Relaxed structures from a DFT study of Ta on Zr's site beside an adatom of H in free-standing monolayer 1T-ZrS2

They can include metastable forms and reference structures, such as a clean host or a free molecule. Learned potentials proposed many of the starting structures, and made any amorphous part.

A slab (HS72TaZr35, charge +1, net moment 1 μB), relaxed in rev-vdW-DF2:
109
Lattice="21.9866 0 0 -10.9933 19.041 0 0 0 19" pbc="T T F"
S 5.547 1.107 7.425
S 20.159 1.055 7.414
S -0.002 10.573 7.449
S -5.516 13.737 7.448
S 12.808 13.685 7.425
S -1.836 13.754 7.44
S 1.836 13.757 7.45
S -7.368 16.949 7.439
S -3.661 16.95 7.448
S 1.717 0.982 7.505
S 9.17 1.081 7.497
S 12.83 1.082 7.498
S 16.497 1.076 7.497
S -0.037 4.21 7.453
S 3.673 4.221 7.464
S 7.338 4.238 7.514
S 10.998 4.241 7.536
S 14.653 4.234 7.528
S 18.31 4.216 7.497
S -1.848 7.39 7.466
S 1.835 7.393 7.455
S 5.505 7.395 7.492
S 9.169 7.4 7.523
S 12.819 7.396 7.536
S 16.472 7.389 7.497
S -3.68 10.565 7.463
S 3.672 10.574 7.462
S 7.341 10.577 7.493
S 10.992 10.567 7.514
S 14.643 10.56 7.497
S 5.508 13.756 7.455
S 9.174 13.75 7.464
S 0.004 16.946 7.463
S 3.669 16.947 7.466
S 7.329 16.969 7.453
S 11.001 17.063 7.505
Zr 3.789 0.065 8.797
Ta 21.777 0.121 8.838
Zr 12.831 15.728 8.796
Zr 7.378 -0.001 8.943
Zr 11.007 0.003 8.941
Zr 14.643 0.003 8.937
Zr 1.837 3.18 8.853
Zr 0.005 6.349 8.893
Zr 3.658 6.357 8.925
Zr 18.313 6.359 8.937
Zr -1.832 9.519 8.905
Zr 1.826 9.525 8.904
Zr 5.492 9.523 8.928
Zr 16.495 9.507 8.94
Zr -7.303 12.653 8.942
Zr -3.656 12.691 8.892
Zr -0.001 12.694 8.896
Zr 3.657 12.697 8.904
Zr 7.318 12.695 8.925
Zr -5.489 15.863 8.857
Zr -1.826 15.862 8.893
Zr 1.834 15.868 8.906
Zr 5.498 15.863 8.894
Zr 9.158 15.86 8.853
Zr 18.253 0.005 8.964
Zr 5.517 3.206 8.97
Zr 9.172 3.181 8.978
Zr 12.825 3.178 8.992
Zr 16.475 3.183 8.978
Zr 20.116 3.23 8.965
Zr 10.997 6.346 9.001
Zr 14.654 6.346 8.991
Zr 7.335 6.356 8.967
Zr 9.157 9.511 8.967
Zr 12.825 9.508 8.977
Zr 10.976 12.661 8.97
S -9.24 18.029 10.229
S -0.003 2.015 10.333
S 3.636 2.083 10.336
S 1.815 5.248 10.35
S -1.832 11.642 10.349
S -7.356 14.839 10.326
S -3.686 14.822 10.336
S -0.005 14.807 10.35
S 7.357 14.846 10.35
S 11.007 14.851 10.336
S -5.535 17.992 10.326
S 9.247 18.037 10.333
S 7.317 2.103 10.405
S 10.991 2.098 10.425
S 14.665 2.097 10.421
S 18.338 2.107 10.412
S -1.813 5.285 10.4
S 5.472 5.291 10.407
S 9.147 5.289 10.435
S 12.829 5.288 10.449
S 16.51 5.293 10.421
S -3.646 8.466 10.385
S 0.001 8.453 10.355
S 3.65 8.459 10.371
S 7.311 8.473 10.409
S 10.987 8.475 10.434
S 14.673 8.474 10.424
S -5.483 11.65 10.384
S 1.829 11.638 10.355
S 5.492 11.651 10.371
S 9.148 11.657 10.407
S 12.831 11.653 10.405
S 3.674 14.814 10.355
S -1.837 17.965 10.385
S 1.839 17.966 10.386
S 5.51 17.969 10.4
H -9.28 18.051 11.586

A slab (HS128TaZr63, charge +1, net moment 1 μB), relaxed in r2SCAN+rVV10:
193
Lattice="29.4268 0 0 -14.7134 25.4843 0 0 0 19" pbc="T T F"
S 27.617 1.043 7.425
S 5.561 1.11 7.434
S 16.535 20.118 7.421
S -11.077 23.39 7.44
S 1.717 0.999 7.519
S 9.2 1.08 7.505
S 12.877 1.079 7.515
S 16.553 1.076 7.517
S 20.233 1.076 7.504
S 23.919 1.072 7.486
S -0.021 4.226 7.464
S 3.684 4.237 7.481
S 22.066 4.248 7.516
S 25.746 4.231 7.491
S 7.364 4.254 7.521
S 11.039 4.257 7.541
S 14.713 4.256 7.546
S 18.39 4.253 7.537
S -1.844 7.417 7.479
S 1.839 7.42 7.477
S 5.523 7.424 7.506
S 9.204 7.432 7.535
S 20.224 7.429 7.533
S 23.901 7.422 7.504
S -3.686 10.607 7.483
S -0.003 10.608 7.471
S 3.683 10.609 7.483
S 7.365 10.611 7.511
S 11.041 10.613 7.538
S 14.712 10.613 7.548
S 18.384 10.612 7.536
S 22.06 10.609 7.51
S -5.528 13.795 7.48
S -1.845 13.797 7.464
S 1.841 13.798 7.464
S 5.525 13.798 7.48
S 9.205 13.798 7.505
S 12.877 13.796 7.523
S 16.547 13.794 7.525
S 20.219 13.793 7.503
S -7.369 16.984 7.47
S -3.685 16.989 7.46
S -0.002 16.991 7.457
S 3.683 16.991 7.462
S 7.364 16.99 7.475
S 11.043 16.99 7.492
S 14.711 16.981 7.503
S 18.379 16.979 7.49
S -9.214 20.17 7.452
S -5.523 20.181 7.453
S -1.842 20.184 7.462
S 1.841 20.184 7.464
S 5.523 20.183 7.466
S 9.204 20.182 7.464
S 12.885 20.176 7.462
S -7.359 23.384 7.459
S -3.678 23.378 7.478
S 0 23.377 7.487
S 3.681 23.375 7.483
S 7.362 23.376 7.473
S 11.038 23.394 7.451
S 14.708 23.501 7.505
S 12.876 7.433 7.555
S 16.549 7.433 7.552
Zr 3.781 0.076 8.778
Zr 16.536 22.176 8.767
Zr 12.873 22.298 8.844
Zr 7.399 0 8.937
Zr 11.053 0.004 8.938
Zr 14.722 0.001 8.95
Zr 18.394 0.002 8.943
Zr 22.065 0.004 8.926
Zr 25.715 0.017 8.928
Ta 29.247 0.11 8.9
Zr 1.839 3.193 8.869
Zr 23.901 3.194 8.944
Zr 27.568 3.188 8.936
Zr -3.676 6.363 8.928
Zr -0.006 6.364 8.91
Zr 3.668 6.385 8.925
Zr -5.514 9.549 8.94
Zr -1.843 9.552 8.919
Zr 1.831 9.56 8.915
Zr 5.514 9.562 8.937
Zr -7.352 12.733 8.94
Zr -3.679 12.738 8.914
Zr -0.003 12.742 8.903
Zr 3.675 12.744 8.912
Zr 7.353 12.745 8.938
Zr -5.515 15.924 8.907
Zr -1.839 15.925 8.896
Zr 1.838 15.928 8.895
Zr 5.514 15.929 8.908
Zr 9.19 15.928 8.927
Zr 12.866 15.914 8.945
Zr 20.237 15.909 8.923
Zr -11.014 19.079 8.924
Zr -7.35 19.112 8.889
Zr -3.673 19.109 8.897
Zr 0.001 19.114 8.896
Zr 3.675 19.115 8.902
Zr 7.348 19.117 8.907
Zr 11.02 19.117 8.912
Zr 14.688 19.079 8.945
Zr -9.198 22.3 8.861
Zr -5.513 22.292 8.893
Zr -1.835 22.298 8.913
Zr 1.841 22.3 8.916
Zr 5.519 22.302 8.912
Zr 9.199 22.302 8.895
Zr 5.535 3.226 8.965
Zr 9.208 3.196 8.971
Zr 12.881 3.19 8.981
Zr 16.556 3.187 8.979
Zr 20.23 3.188 8.968
Zr 7.365 6.386 8.962
Zr 11.042 6.376 8.993
Zr 14.717 6.373 8.998
Zr 18.393 6.371 8.987
Zr 22.07 6.373 8.962
Zr 9.196 9.562 8.972
Zr 12.875 9.557 8.994
Zr 16.554 9.554 8.992
Zr 20.233 9.554 8.97
Zr 11.031 12.74 8.967
Zr 14.713 12.735 8.979
Zr 18.392 12.734 8.968
Zr 16.551 15.913 8.952
S -12.954 24.465 10.233
S 0.007 2.045 10.343
S 3.66 2.086 10.324
S 1.826 5.27 10.349
S -3.677 14.871 10.345
S -0.002 14.868 10.338
S 3.673 14.871 10.346
S -5.525 18.062 10.337
S -1.843 18.053 10.336
S 1.837 18.052 10.338
S 5.518 18.058 10.346
S -3.692 21.236 10.34
S -0.002 21.231 10.348
S 3.683 21.235 10.349
S 7.372 21.246 10.343
S -11.078 21.269 10.297
S -7.386 21.252 10.321
S 11.065 21.27 10.33
S 14.732 21.272 10.307
S -9.247 24.439 10.305
S 12.948 24.46 10.328
S 7.344 2.112 10.386
S 11.03 2.11 10.404
S 14.715 2.111 10.41
S 18.4 2.111 10.403
S 22.084 2.111 10.386
S 25.762 2.111 10.382
S -1.827 5.289 10.371
S 5.497 5.311 10.392
S 9.183 5.308 10.416
S 12.871 5.304 10.432
S 16.558 5.303 10.428
S 20.243 5.304 10.413
S 23.926 5.302 10.387
S -3.666 8.487 10.369
S 0 8.479 10.353
S 3.663 8.486 10.367
S 7.34 8.499 10.399
S 11.025 8.5 10.426
S 14.713 8.498 10.435
S 18.401 8.497 10.424
S 22.084 8.494 10.399
S -5.508 11.683 10.371
S -1.836 11.679 10.351
S 1.833 11.679 10.35
S 5.505 11.685 10.37
S 9.183 11.691 10.4
S 12.867 11.691 10.42
S 16.556 11.69 10.42
S 20.242 11.687 10.399
S -7.352 14.877 10.365
S 7.35 14.878 10.365
S 11.026 14.882 10.388
S 14.709 14.88 10.399
S 18.399 14.879 10.388
S -9.193 18.068 10.355
S 9.198 18.071 10.356
S 12.865 18.07 10.375
S 16.554 18.069 10.369
S -5.53 24.409 10.365
S -1.844 24.41 10.375
S 1.844 24.411 10.377
S 5.532 24.414 10.368
S 9.22 24.42 10.363
H -12.979 24.487 11.579

A slab (HS72TaZr35), relaxed in rev-vdW-DF2:
109
Lattice="21.9866 0 0 -10.9933 19.041 0 0 0 19" pbc="T T F"
S 5.466 1.052 7.699
S 9.151 1.053 7.661
S 12.836 1.053 7.661
S 16.521 1.052 7.697
S 0 4.203 7.697
S 3.644 4.208 7.699
S 7.31 4.22 7.671
S 10.994 4.23 7.655
S 14.677 4.221 7.671
S 18.344 4.208 7.699
S -1.826 7.39 7.671
S 1.827 7.39 7.671
S 5.487 7.398 7.662
S 9.16 7.405 7.655
S 12.827 7.405 7.656
S 16.5 7.398 7.662
S -3.664 10.578 7.654
S 0 10.574 7.652
S 3.664 10.578 7.654
S 7.33 10.589 7.661
S 10.994 10.599 7.67
S 14.657 10.589 7.662
S -5.506 13.763 7.669
S -1.835 13.753 7.651
S 1.835 13.753 7.65
S 5.506 13.763 7.667
S 9.171 13.782 7.696
S 12.817 13.781 7.697
S -7.353 16.94 7.696
S -3.679 16.927 7.669
S 0 16.925 7.653
S 3.679 16.928 7.667
S 7.355 16.94 7.695
S 1.677 0.967 7.896
S 20.311 0.967 7.895
S 10.993 17.105 7.895
Zr 10.994 0 9.104
Zr 9.161 3.172 9.106
Zr 12.826 3.172 9.106
Zr -3.654 6.344 9.127
Zr 0.001 6.335 9.141
Zr 3.655 6.344 9.128
Zr 7.327 6.347 9.106
Zr 10.994 6.347 9.111
Zr 14.66 6.348 9.105
Zr -5.496 9.52 9.105
Zr -1.831 9.518 9.108
Zr 1.831 9.518 9.107
Zr 5.497 9.52 9.105
Zr 9.16 9.521 9.105
Zr 12.828 9.522 9.106
Zr -7.326 12.703 9.127
Zr -3.666 12.696 9.107
Zr 0 12.693 9.1
Zr 3.666 12.696 9.105
Zr 7.327 12.702 9.123
Zr -5.507 15.873 9.137
Zr -1.834 15.867 9.106
Zr 1.834 15.867 9.105
Zr 5.507 15.874 9.132
Zr -3.67 19.034 9.125
Zr 3.67 19.035 9.125
Zr 3.652 0.007 9.162
Zr 18.333 0.008 9.159
Zr 1.832 3.157 9.159
Zr 5.496 3.172 9.162
Zr 16.491 3.174 9.16
Zr 20.156 3.157 9.161
Zr 10.993 12.693 9.159
Zr 9.173 15.873 9.162
Zr 12.812 15.874 9.159
Ta -0.001 -0.002 9.615
S 3.681 2.125 10.623
S 7.343 2.112 10.579
S 10.994 2.114 10.558
S 14.645 2.112 10.577
S 18.305 2.125 10.622
S -1.833 5.302 10.6
S 1.834 5.301 10.6
S 5.501 5.302 10.579
S 9.161 5.289 10.558
S 12.826 5.289 10.558
S 16.486 5.302 10.579
S -3.663 8.469 10.565
S 0.001 8.471 10.567
S 3.664 8.469 10.565
S 7.328 8.464 10.559
S 10.994 8.463 10.558
S 14.659 8.463 10.559
S -5.49 11.634 10.564
S -1.83 11.638 10.556
S 1.831 11.638 10.555
S 5.492 11.635 10.562
S 9.152 11.627 10.577
S 12.835 11.626 10.578
S -7.318 14.803 10.598
S -3.657 14.806 10.565
S 0.001 14.808 10.555
S 3.659 14.806 10.563
S 7.318 14.802 10.596
S 10.994 14.789 10.621
S -5.484 17.977 10.599
S -1.827 17.979 10.563
S 1.828 17.979 10.563
S 5.485 17.976 10.596
S 0 2.226 10.715
S -9.066 17.927 10.714
S 9.066 17.928 10.713
H 0.001 0.001 11.35

A slab (HS128TaZr63), relaxed in r2SCAN+rVV10:
193
Lattice="29.4268 0 0 -14.7134 25.4843 0 0 0 19" pbc="T T F"
S 12.868 1.058 7.641
S 16.559 1.058 7.641
S 11.024 4.241 7.646
S 14.713 4.243 7.634
S 18.403 4.241 7.644
S 9.185 7.426 7.645
S 12.87 7.431 7.632
S 16.557 7.431 7.631
S 20.242 7.426 7.643
S -3.672 10.608 7.648
S 3.673 10.608 7.649
S 7.351 10.614 7.641
S 11.031 10.621 7.634
S 14.713 10.624 7.632
S 18.395 10.621 7.633
S 22.076 10.615 7.64
S -5.517 13.805 7.636
S -1.839 13.8 7.634
S 1.839 13.8 7.634
S 5.517 13.804 7.637
S 9.196 13.811 7.641
S 12.875 13.817 7.646
S 16.552 13.817 7.646
S 20.23 13.812 7.641
S -3.682 16.992 7.635
S 0 16.99 7.629
S 3.682 16.992 7.634
S 7.363 16.999 7.65
S -1.843 20.177 7.635
S 1.843 20.177 7.635
S 0 23.36 7.637
S 3.69 23.361 7.649
S 5.476 1.051 7.734
S 9.173 1.055 7.671
S 20.253 1.055 7.669
S 23.951 1.051 7.732
S 0 4.21 7.744
S 3.649 4.216 7.733
S 7.329 4.231 7.684
S 22.098 4.231 7.681
S 25.779 4.216 7.731
S -1.83 7.409 7.689
S 1.831 7.409 7.69
S 5.501 7.417 7.67
S 23.927 7.417 7.668
S 0 10.605 7.652
S -7.363 17 7.651
S 11.041 17.012 7.671
S 14.713 17.021 7.685
S 18.386 17.013 7.672
S -9.212 20.194 7.692
S -5.529 20.182 7.655
S 5.529 20.181 7.653
S 9.212 20.194 7.691
S 12.887 20.217 7.734
S 16.541 20.216 7.734
S -11.066 23.379 7.746
S -7.381 23.365 7.692
S -3.69 23.361 7.651
S 7.381 23.365 7.69
S 11.067 23.378 7.745
S 1.685 0.971 7.956
S 27.743 0.972 7.955
S 14.713 23.539 7.956
Zr 11.032 0 9.09
Zr 14.714 -0.001 9.077
Zr 18.395 0 9.089
Zr 9.194 3.184 9.101
Zr 12.874 3.184 9.078
Zr 16.553 3.184 9.077
Zr 20.233 3.184 9.098
Zr -3.67 6.368 9.136
Zr 3.67 6.367 9.138
Zr 7.355 6.37 9.1
Zr 11.034 6.37 9.079
Zr 14.714 6.371 9.068
Zr 18.393 6.37 9.078
Zr 22.072 6.37 9.098
Zr -5.516 9.554 9.088
Zr -1.837 9.553 9.101
Zr 1.837 9.553 9.101
Zr 5.516 9.554 9.089
Zr 9.195 9.556 9.077
Zr 12.874 9.557 9.069
Zr 16.553 9.557 9.068
Zr 20.232 9.557 9.076
Zr -7.356 12.743 9.076
Zr -3.678 12.741 9.077
Zr 0 12.741 9.077
Zr 3.678 12.741 9.077
Zr 7.356 12.743 9.077
Zr 11.034 12.743 9.078
Zr 14.714 12.744 9.08
Zr 18.392 12.743 9.077
Zr -9.197 15.93 9.091
Zr -5.518 15.929 9.078
Zr -1.839 15.927 9.069
Zr 1.84 15.927 9.069
Zr 5.518 15.929 9.078
Zr 9.197 15.93 9.09
Zr 12.874 15.93 9.101
Zr 16.553 15.93 9.101
Zr -11.034 19.122 9.14
Zr -7.359 19.117 9.104
Zr -3.679 19.114 9.079
Zr 0 19.113 9.07
Zr 3.679 19.114 9.079
Zr 7.359 19.117 9.103
Zr 11.034 19.122 9.139
Zr -5.521 22.299 9.104
Zr -1.84 22.299 9.079
Zr 1.841 22.299 9.078
Zr 5.522 22.299 9.102
Zr -7.363 25.479 9.14
Zr 7.364 25.479 9.137
Zr 3.667 0.006 9.207
Zr 25.76 0.006 9.204
Zr 1.839 3.172 9.204
Zr 5.517 3.185 9.174
Zr 23.91 3.185 9.172
Zr 27.588 3.172 9.204
Zr 0 6.36 9.155
Zr 14.713 19.114 9.175
Zr -9.205 22.304 9.157
Zr 9.206 22.304 9.155
Zr 12.885 22.306 9.207
Zr 16.542 22.306 9.206
Ta 0 0 9.66
S 11.043 2.124 10.53
S 14.714 2.123 10.517
S 18.384 2.124 10.528
S 9.204 5.314 10.533
S 12.878 5.31 10.514
S 16.55 5.31 10.513
S 20.224 5.314 10.531
S -3.681 8.509 10.548
S 3.681 8.509 10.549
S 7.361 8.502 10.529
S 11.038 8.497 10.514
S 14.714 8.495 10.508
S 18.39 8.496 10.513
S 22.066 8.501 10.527
S -5.517 11.684 10.52
S -1.839 11.689 10.524
S 1.839 11.689 10.525
S 5.518 11.685 10.521
S 9.195 11.68 10.517
S 12.874 11.677 10.515
S 16.553 11.677 10.514
S 20.232 11.68 10.516
S -7.353 14.863 10.521
S -3.675 14.867 10.514
S 0 14.869 10.512
S 3.676 14.867 10.514
S 7.353 14.863 10.521
S 11.031 14.859 10.53
S 14.713 14.857 10.534
S 18.396 14.858 10.53
S -5.509 18.046 10.527
S -1.836 18.049 10.512
S 1.837 18.049 10.512
S 5.51 18.047 10.526
S -3.67 21.232 10.527
S 0 21.234 10.515
S 3.671 21.233 10.526
S -1.835 24.421 10.522
S 1.836 24.421 10.521
S 5.504 24.418 10.549
S 3.704 2.139 10.644
S 7.378 2.124 10.575
S 22.05 2.124 10.573
S 25.722 2.139 10.642
S -1.843 5.334 10.61
S 1.843 5.333 10.611
S 5.528 5.327 10.574
S 23.899 5.327 10.572
S 0 8.513 10.557
S -9.185 18.042 10.551
S 9.185 18.042 10.55
S 12.864 18.033 10.575
S 16.563 18.033 10.576
S -11.016 21.222 10.613
S -7.341 21.228 10.56
S 7.341 21.228 10.558
S 11.016 21.221 10.612
S 14.714 21.207 10.644
S -9.173 24.414 10.613
S -5.504 24.418 10.551
S 9.173 24.414 10.611
S 0 2.233 10.739
S -12.781 24.368 10.741
S 12.78 24.369 10.74
H 0 0.001 11.371

A slab (HS72TaZr35, charge -1, net moment 3 μB), relaxed in rev-vdW-DF2:
109
Lattice="21.9866 0 0 -10.9933 19.041 0 0 0 19" pbc="T T F"
S 5.543 1.104 7.427
S 20.153 1.059 7.415
S 12.809 13.69 7.424
S -7.368 16.949 7.444
S 1.726 0.988 7.493
S 9.168 1.076 7.493
S 12.83 1.074 7.497
S 16.497 1.073 7.486
S -0.028 4.215 7.463
S 3.661 4.22 7.472
S 7.333 4.237 7.506
S 10.995 4.239 7.519
S 14.656 4.232 7.515
S 18.313 4.218 7.487
S -1.841 7.393 7.482
S 1.828 7.397 7.479
S 5.496 7.399 7.496
S 9.164 7.403 7.511
S 12.82 7.4 7.518
S 16.479 7.393 7.496
S -3.672 10.568 7.481
S -0.001 10.572 7.479
S 3.665 10.578 7.487
S 7.333 10.581 7.495
S 10.991 10.571 7.504
S 14.646 10.563 7.491
S -5.51 13.738 7.457
S -1.833 13.752 7.468
S 1.837 13.755 7.479
S 5.501 13.759 7.478
S 9.169 13.761 7.469
S -3.659 16.945 7.457
S 0.005 16.937 7.481
S 3.67 16.939 7.481
S 7.328 16.959 7.461
S 11 17.054 7.492
Zr 3.774 0.076 8.805
Zr 12.815 15.736 8.804
Zr 7.373 0.002 8.948
Zr 11.016 0.003 8.946
Zr 14.666 0.003 8.948
Ta 21.785 0.118 8.85
Zr 1.81 3.153 8.887
Zr 0 6.332 8.93
Zr 3.644 6.34 8.939
Zr 18.324 6.339 8.948
Zr -1.83 9.51 8.937
Zr 1.829 9.516 8.943
Zr 5.487 9.526 8.944
Zr 16.499 9.5 8.946
Zr -3.659 12.693 8.919
Zr 0.005 12.691 8.931
Zr 3.667 12.699 8.942
Zr 7.324 12.715 8.938
Zr 14.678 12.655 8.946
Zr -5.502 15.871 8.874
Zr -1.829 15.864 8.919
Zr 1.842 15.871 8.937
Zr 5.51 15.875 8.929
Zr 9.167 15.897 8.885
Zr 18.284 0.009 8.962
Zr 5.501 3.211 8.961
Zr 9.167 3.181 8.971
Zr 12.832 3.174 8.974
Zr 16.491 3.173 8.973
Zr 20.128 3.201 8.962
Zr 10.994 6.346 8.983
Zr 14.66 6.341 8.973
Zr 7.324 6.36 8.956
Zr 9.147 9.519 8.955
Zr 12.822 9.512 8.969
Zr 10.963 12.672 8.958
S -9.246 18.032 10.229
S -7.363 14.838 10.339
S -5.538 17.998 10.341
S -0.017 2.019 10.374
S 3.64 2.08 10.357
S 7.317 2.11 10.409
S 10.993 2.105 10.419
S 14.662 2.106 10.426
S 18.331 2.11 10.426
S -1.823 5.279 10.416
S 1.815 5.25 10.384
S 5.478 5.289 10.415
S 9.148 5.293 10.427
S 12.827 5.289 10.433
S 16.5 5.291 10.426
S -3.657 8.463 10.407
S -0.003 8.451 10.392
S 3.653 8.456 10.401
S 7.317 8.47 10.414
S 10.984 8.474 10.426
S 14.667 8.469 10.419
S -5.491 11.647 10.395
S -1.838 11.642 10.383
S 1.827 11.639 10.391
S 5.497 11.65 10.4
S 9.153 11.654 10.413
S 12.824 11.651 10.406
S -3.69 14.824 10.359
S -0.008 14.812 10.383
S 3.674 14.818 10.391
S 7.354 14.844 10.382
S 11.012 14.849 10.355
S -1.838 17.972 10.396
S 1.836 17.977 10.407
S 5.51 17.98 10.415
S 9.236 18.046 10.372
H -9.301 18.064 11.585

A slab (HS128TaZr63, charge -1, net moment 3 μB), relaxed in r2SCAN+rVV10:
193
Lattice="29.4268 0 0 -14.7134 25.4843 0 0 0 19" pbc="T T F"
S 5.556 1.105 7.431
S 27.585 1.058 7.423
S 16.531 20.119 7.443
S -11.077 23.384 7.432
S 1.722 0.996 7.492
S 9.202 1.078 7.507
S 12.882 1.076 7.534
S 16.558 1.072 7.548
S 20.234 1.07 7.543
S 23.913 1.072 7.51
S -0.022 4.229 7.472
S 3.67 4.235 7.485
S 22.064 4.248 7.541
S 25.737 4.234 7.5
S 7.361 4.254 7.518
S 11.041 4.257 7.548
S -1.845 7.418 7.505
S 1.831 7.421 7.5
S 5.517 7.427 7.52
S 9.202 7.436 7.547
S 23.899 7.424 7.529
S -3.685 10.608 7.516
S -0.004 10.609 7.507
S 3.678 10.614 7.516
S 7.362 10.618 7.54
S 22.059 10.611 7.538
S -5.526 13.794 7.514
S -1.843 13.798 7.506
S 1.842 13.802 7.513
S 5.523 13.806 7.53
S 20.218 13.793 7.534
S -7.368 16.98 7.498
S -3.682 16.987 7.497
S 0.003 16.991 7.508
S 3.686 16.993 7.524
S 7.364 16.997 7.537
S 11.04 16.996 7.545
S 14.707 16.985 7.538
S 18.376 16.977 7.516
S -9.214 20.163 7.465
S -5.52 20.176 7.479
S -1.835 20.18 7.502
S 1.847 20.183 7.521
S 5.527 20.184 7.533
S 9.202 20.187 7.529
S 12.877 20.185 7.508
S -7.355 23.379 7.462
S -3.673 23.372 7.499
S 0.008 23.371 7.525
S 3.688 23.369 7.536
S 7.367 23.369 7.529
S 11.036 23.383 7.491
S 14.705 23.489 7.5
S 14.717 4.256 7.564
S 18.391 4.253 7.562
S 12.877 7.438 7.572
S 16.551 7.435 7.575
S 20.223 7.431 7.558
S 11.04 10.621 7.564
S 14.711 10.619 7.577
S 18.384 10.614 7.565
S 9.202 13.807 7.55
S 12.875 13.803 7.562
S 16.544 13.798 7.559
Zr 3.748 0.082 8.777
Zr 16.517 22.198 8.779
Zr 7.378 0.002 8.937
Ta 29.226 0.116 8.901
Zr 1.792 3.137 8.891
Zr 5.504 3.221 8.948
Zr 27.584 3.156 8.95
Zr -0.01 6.333 8.946
Zr 3.641 6.346 8.941
Zr -0.002 12.729 8.947
Zr -5.519 15.924 8.942
Zr -1.838 15.921 8.941
Zr -11.025 19.095 8.946
Zr -7.36 19.121 8.914
Zr -3.677 19.112 8.933
Zr 0.006 19.115 8.949
Zr -9.219 22.313 8.867
Zr -5.526 22.298 8.913
Zr -1.837 22.302 8.948
Zr 12.893 22.363 8.908
Zr 11.046 0.005 8.95
Zr 14.729 0.001 8.979
Zr 18.419 0.001 8.987
Zr 22.111 0.006 8.973
Zr 25.771 0.017 8.96
Zr 9.191 3.191 8.972
Zr 12.877 3.188 8.993
Zr 16.564 3.182 9.002
Zr 20.249 3.178 8.993
Zr 23.928 3.175 8.966
Zr 25.764 6.332 8.956
Zr 7.345 6.381 8.962
Zr 11.031 6.373 9.002
Zr 14.717 6.371 9.013
Zr 18.402 6.365 9.012
Zr 22.086 6.359 8.986
Zr -5.505 9.532 8.97
Zr -1.841 9.531 8.954
Zr 1.829 9.538 8.951
Zr 5.501 9.546 8.963
Zr 20.24 9.549 8.997
Zr 9.186 9.562 8.991
Zr 12.87 9.559 9.016
Zr 16.555 9.554 9.016
Zr -7.35 12.728 8.972
Zr -3.678 12.729 8.953
Zr 3.676 12.735 8.961
Zr 7.351 12.746 8.98
Zr 11.026 12.749 9.001
Zr 14.71 12.745 9.014
Zr 18.391 12.739 8.997
Zr 1.842 15.926 8.953
Zr 5.522 15.933 8.973
Zr 9.197 15.947 8.984
Zr 12.86 15.933 8.985
Zr 16.545 15.93 8.987
Zr 20.233 15.916 8.953
Zr 3.688 19.121 8.966
Zr 7.367 19.13 8.98
Zr 14.676 19.108 8.97
Zr 11.038 19.158 8.97
Zr 1.851 22.305 8.971
Zr 5.538 22.313 8.98
Zr 9.223 22.326 8.973
S -12.959 24.474 10.232
S 3.656 2.078 10.337
S -11.076 21.277 10.312
S -7.39 21.256 10.337
S 14.748 21.284 10.35
S -9.249 24.441 10.309
S -0.012 2.048 10.393
S 7.336 2.114 10.385
S 11.023 2.112 10.413
S 14.71 2.116 10.433
S 18.399 2.118 10.437
S 22.087 2.12 10.426
S 25.762 2.12 10.42
S -1.829 5.29 10.401
S 1.824 5.265 10.375
S 5.495 5.298 10.4
S 9.177 5.305 10.42
S 12.866 5.304 10.444
S 20.243 5.306 10.439
S 23.925 5.301 10.418
S -3.669 8.485 10.403
S -0.002 8.475 10.389
S 3.662 8.477 10.394
S 7.339 8.488 10.418
S 11.021 8.495 10.444
S 18.399 8.497 10.45
S 22.083 8.493 10.428
S -5.51 11.682 10.405
S -1.838 11.674 10.39
S 1.831 11.672 10.391
S 5.505 11.676 10.409
S 9.183 11.683 10.435
S 20.24 11.687 10.43
S -7.354 14.878 10.398
S -3.681 14.87 10.384
S -0.006 14.864 10.386
S 3.671 14.865 10.401
S 7.351 14.872 10.42
S 11.031 14.88 10.437
S 14.711 14.882 10.437
S 18.4 14.881 10.42
S -9.195 18.073 10.379
S -5.53 18.064 10.368
S -1.849 18.053 10.379
S 1.833 18.051 10.395
S 5.517 18.057 10.412
S 9.203 18.071 10.421
S 12.876 18.076 10.424
S 16.555 18.076 10.4
S -3.698 21.24 10.37
S -0.009 21.235 10.395
S 3.68 21.238 10.411
S 7.372 21.248 10.417
S 11.068 21.275 10.4
S -5.537 24.413 10.375
S -1.852 24.416 10.402
S 1.838 24.417 10.419
S 5.53 24.423 10.424
S 9.221 24.429 10.419
S 12.938 24.476 10.401
S 16.554 5.305 10.451
S 14.711 8.496 10.457
S 12.866 11.688 10.452
S 16.556 11.688 10.45
H -12.973 24.48 11.577
